Relaxed crystal structures

Tm2CuO4 (P21/c), relaxed in r2SCAN+U:
{"group": "P2_1/c", "cell": {"a": 6.069, "b": 5.368, "c": 5.436, "beta": 109.6}, "sites": [["Tm", "4e", 0.3101, 0.0195, 0.675], ["Cu", "2a", 0, 0, 0], ["O", "4e", 0.0326, 0.1957, 0.3163], ["O", "4e", 0.4738, 0.7475, 0.4969]]}

BaLaSmCuO5 (Cmmm), relaxed in r2SCAN+U:
{"group": "Cmmm", "cell": {"a": 9.453, "b": 9.594, "c": 5.834}, "sites": [["Ba", "4e", 0.25, 0.25, 0], ["La", "4j", 0, 0.1737, 0.5], ["Sm", "4h", 0.3276, 0, 0.5], ["Cu", "2a", 0, 0, 0], ["Cu", "2b", 0.5, 0, 0], ["O", "4f", 0.25, 0.25, 0.5], ["O", "8n", 0, 0.3644, 0.2441], ["O", "8o", 0.144, 0, 0.2381]]}

PbCuAsO4 (P-1), relaxed in r2SCAN+U:
{"group": "P-1", "cell": {"a": 4.852, "b": 5.836, "c": 8.03, "alpha": 78.56, "beta": 75, "gamma": 84.24}, "sites": [["Pb", "2i", 0.0639, 0.2908, 0.322], ["Cu", "2i", 0.3723, 0.8099, 0.9958], ["As", "2i", 0.4227, 0.2023, 0.6851], ["O", "2i", 0.2246, 0.3739, 0.5606], ["O", "2i", 0.2335, 0.9692, 0.8078], ["O", "2i", 0.2709, 0.9054, 0.437], ["O", "2i", 0.4927, 0.3691, 0.82]]}

Tm2CuO4 (Cmce), relaxed in r2SCAN+U:
{"group": "Cmce", "cell": {"a": 11.499, "b": 5.407, "c": 5.403}, "sites": [["Tm", "8d", 0.3452, 0, 0], ["Cu", "4a", 0, 0, 0], ["O", "8f", 0, 0.1944, 0.3049], ["O", "8e", 0.25, 0.2605, 0.25]]}
